Relaxed structures from a DFT study of NH2 adsorbed on W(110)

They can include metastable forms and reference structures, such as a clean host or a free molecule. Learned potentials proposed many of the starting structures, and made any amorphous part.

A slab (H2NW64), relaxed in rev-vdW-DF2 with the first 32 atoms held:
67
Lattice="10.9878 0 0 -3.6626 10.3594 0 0 0 22.5" pbc="T T F"
W 0 0 6
W 2.747 0 6
W 5.494 0 6
W 8.241 0 6
W -0.916 2.59 6
W 1.831 2.59 6
W 4.578 2.59 6
W 7.325 2.59 6
W -1.831 5.18 6
W 0.916 5.18 6
W 3.663 5.18 6
W 6.41 5.18 6
W -2.747 7.769 6
W 0 7.769 6
W 2.747 7.769 6
W 5.494 7.769 6
W 0.916 1.295 8.243
W 3.663 1.295 8.243
W 6.41 1.295 8.243
W 9.156 1.295 8.243
W 0 3.885 8.243
W 2.747 3.885 8.243
W 5.494 3.885 8.243
W 8.241 3.885 8.243
W -0.916 6.475 8.243
W 1.831 6.475 8.243
W 4.578 6.475 8.243
W 7.325 6.475 8.243
W -1.831 9.064 8.243
W 0.916 9.064 8.243
W 3.663 9.064 8.243
W 6.41 9.064 8.243
W 2.748 0.003 10.486
W 5.495 0 10.491
W 10.986 -0.001 10.478
W -0.914 2.59 10.478
W 1.831 2.593 10.487
W 4.577 2.59 10.491
W 7.324 2.587 10.486
W 0.907 5.19 10.492
W 3.659 5.182 10.489
W 6.398 5.181 10.486
W 9.148 5.189 10.502
W -2.739 7.76 10.502
W 0.011 7.768 10.486
W 2.75 7.768 10.489
W 5.502 7.76 10.492
W 4.578 10.357 10.487
W 8.224 3.827 12.622
W -1.815 9.122 12.622
W 0.909 1.308 12.652
W 3.669 1.3 12.661
W 6.403 1.29 12.661
W 9.163 1.282 12.652
W -0.02 3.876 12.652
W 2.74 3.889 12.654
W 5.483 3.885 12.653
W -0.913 6.456 12.741
W 1.813 6.476 12.656
W 4.596 6.473 12.656
W 7.323 6.493 12.741
W 0.926 9.064 12.653
W 3.669 9.06 12.654
W 6.429 9.073 12.652
N -2.289 6.475 14.425
H 8.767 5.649 15.028
H -2.357 7.302 15.027

A slab (H2NW64), relaxed in rev-vdW-DF2 with the first 32 atoms held:
67
Lattice="10.9878 0 0 -3.6626 10.3594 0 0 0 22.5" pbc="T T F"
W 0 0 6
W 2.747 0 6
W 5.494 0 6
W 8.241 0 6
W -0.916 2.59 6
W 1.831 2.59 6
W 4.578 2.59 6
W 7.325 2.59 6
W -1.831 5.18 6
W 0.916 5.18 6
W 3.663 5.18 6
W 6.41 5.18 6
W -2.747 7.769 6
W 0 7.769 6
W 2.747 7.769 6
W 5.494 7.769 6
W 0.916 1.295 8.243
W 3.663 1.295 8.243
W 6.41 1.295 8.243
W 9.156 1.295 8.243
W 0 3.885 8.243
W 2.747 3.885 8.243
W 5.494 3.885 8.243
W 8.241 3.885 8.243
W -0.916 6.475 8.243
W 1.831 6.475 8.243
W 4.578 6.475 8.243
W 7.325 6.475 8.243
W -1.831 9.064 8.243
W 0.916 9.064 8.243
W 3.663 9.064 8.243
W 6.41 9.064 8.243
W 2.746 -0.001 10.482
W 5.497 -0.001 10.489
W 8.242 0 10.484
W -0.915 2.589 10.484
W 1.83 2.592 10.489
W 4.579 2.591 10.487
W 7.325 2.59 10.491
W -1.83 5.178 10.489
W 0.915 5.181 10.484
W 3.663 5.18 10.491
W 6.409 5.179 10.487
W -2.747 7.77 10.482
W -0.021 7.784 10.498
W 2.745 7.77 10.485
W 5.491 7.77 10.489
W -3.641 10.345 10.498
W 0.927 1.307 12.641
W 3.678 1.316 12.636
W -0.927 6.462 12.641
W 7.31 6.454 12.637
W 6.401 9.05 12.642
W 0.923 9.079 12.641
W 6.418 1.297 12.658
W 9.163 1.29 12.65
W 0 3.885 12.652
W 2.746 3.894 12.658
W 5.494 3.885 12.663
W 8.241 3.876 12.658
W 1.825 6.479 12.65
W 4.57 6.472 12.658
W 3.663 9.064 12.652
W -1.831 9.065 12.874
N -1.83 9.065 14.85
H -2.315 8.38 15.432
H -1.344 9.749 15.431
